Relaxed crystal structures

Ag2PS3 (P21/c), relaxed in r2SCAN+rVV10:
{"group": "P2_1/c", "cell": {"a": 6.503, "b": 11.834, "c": 19.323, "beta": 93.76}, "sites": [["Ag", "4e", 0.0251, 0.1651, 0.1284], ["Ag", "4e", 0.0238, 0.1286, 0.9006], ["Ag", "4e", 0.1102, 0.5723, 0.1733], ["Ag", "4e", 0.4075, 0.7025, 0.4871], ["Ag", "4e", 0.4141, 0.5682, 0.9085], ["Ag", "4e", 0.4661, 0.7252, 0.2128], ["P", "4e", 0.039, 0.0936, 0.5083], ["P", "4e", 0.3311, 0.5218, 0.7325], ["P", "4e", 0.452, 0.0037, 0.1258], ["S", "4e", 0.0273, 0.6234, 0.8915], ["S", "4e", 0.1395, 0.6564, 0.7267], ["S", "4e", 0.1551, 0.6819, 0.06], ["S", "4e", 0.189, 0.1278, 0.2548], ["S", "4e", 0.2058, 0.0265, 0.0559], ["S", "4e", 0.3347, 0.1147, 0.4861], ["S", "4e", 0.3742, 0.6462, 0.3635], ["S", "4e", 0.4038, 0.1449, 0.894], ["S", "4e", 0.4146, 0.0571, 0.7037]]}

Tl4ZrS4 (P-1), relaxed in r2SCAN+rVV10:
{"group": "P-1", "cell": {"a": 9.045, "b": 9.04, "c": 15.507, "alpha": 103.93, "beta": 105.12, "gamma": 90.19}, "sites": [["Tl", "2i", 0.051, 0.584, 0.801], ["Tl", "2i", 0.2209, 0.2236, 0.4005], ["Tl", "2i", 0.2238, 0.5882, 0.5978], ["Tl", "2i", 0.2274, 0.9497, 0.7962], ["Tl", "2i", 0.2288, 0.4006, 0.9935], ["Tl", "2i", 0.3808, 0.5945, 0.3926], ["Tl", "2i", 0.3924, 0.2048, 0.1941], ["Tl", "2i", 0.3946, 0.7798, 0.999], ["Tl", "2i", 0.4149, 0.9616, 0.5998], ["Tl", "2i", 0.4194, 0.4028, 0.8], ["Zr", "1a", 0, 0, 0], ["Zr", "2i", 0.0172, 0.1829, 0.5996], ["Zr", "2i", 0.1745, 0.8072, 0.1994], ["S", "2i", 0.0605, 0.5485, 0.4031], ["S", "2i", 0.0672, 0.8934, 0.5791], ["S", "2i", 0.071, 0.7304, 0.0201], ["S", "2i", 0.0891, 0.0821, 0.1792], ["S", "2i", 0.0979, 0.2375, 0.7778], ["S", "2i", 0.2386, 0.5347, 0.1958], ["S", "2i", 0.2538, 0.886, 0.3787], ["S", "2i", 0.275, 0.0718, 0.9977], ["S", "2i", 0.2903, 0.2522, 0.6041], ["S", "2i", 0.4438, 0.8788, 0.1962]]}

ZnBe2S3 (Cc), relaxed in r2SCAN+rVV10:
{"group": "Cc", "cell": {"a": 6.146, "b": 10.684, "c": 6.131, "beta": 109.04}, "sites": [["Zn", "4a", 0, 0.0864, 0], ["Be", "4a", 0.0002, 0.4167, -0.002], ["Be", "4a", -0.0023, 0.7454, -0.0027], ["S", "4a", 0.3968, 0.0815, 0.1317], ["S", "4a", 0.3592, 0.4038, 0.1047], ["S", "4a", 0.3641, 0.7631, 0.1297]]}
